Relaxed crystal structures

RbInSe2 (I-42d), relaxed in r2SCAN:
{"group": "I-42d", "cell": {"a": 7.765, "c": 9.093}, "sites": [["In", "4a", 0, 0, 0], ["Rb", "4b", 0, 0, 0.5], ["Se", "8d", 0.1669, 0.25, 0.125]]}

RbInSe2 (C2/c), relaxed in r2SCAN:
{"group": "C2/c", "cell": {"a": 11.634, "b": 11.634, "c": 16.371, "beta": 100.25}, "sites": [["Rb", "8f", 0.0348, 0.1871, 0.3896], ["Rb", "8f", 0.2165, 0.4375, 0.1146], ["In", "8f", 0.1015, 0.1883, 0.6605], ["In", "8f", 0.1466, 0.4365, 0.8392], ["Se", "4e", 0, 0.4259, 0.25], ["Se", "4e", 0, 0.9492, 0.25], ["Se", "8f", 0.0478, 0.3123, 0.9385], ["Se", "8f", 0.2029, 0.0619, 0.5629], ["Se", "8f", 0.2384, 0.1876, 0.2503]]}

InAl4As5 (P21), relaxed in r2SCAN:
{"group": "P2_1", "cell": {"a": 7.03, "b": 6.681, "c": 10.741, "beta": 109.11}, "sites": [["In", "2a", 0.7339, 0, 0.8], ["Al", "2a", 0.3351, -0.0009, -0.0008], ["Al", "2a", 0.5339, -0.0015, 0.3983], ["Al", "2a", 0.9301, -0.001, 0.2054], ["Al", "2a", 0.1322, -0.002, 0.5968], ["As", "2a", 0.7377, 0.3952, 0.8016], ["As", "2a", 0.3338, 0.3668, 0.9875], ["As", "2a", 0.5471, 0.3668, 0.4122], ["As", "2a", 0.9141, 0.3674, 0.2015], ["As", "2a", 0.1355, 0.369, 0.5978]]}

NaInSe2 (I-42d), relaxed in r2SCAN:
{"group": "I-42d", "cell": {"a": 6.739, "c": 10.684}, "sites": [["In", "4a", 0, 0, 0], ["Na", "4b", 0, 0, 0.5], ["Se", "8d", 0.2151, 0.25, 0.125]]}
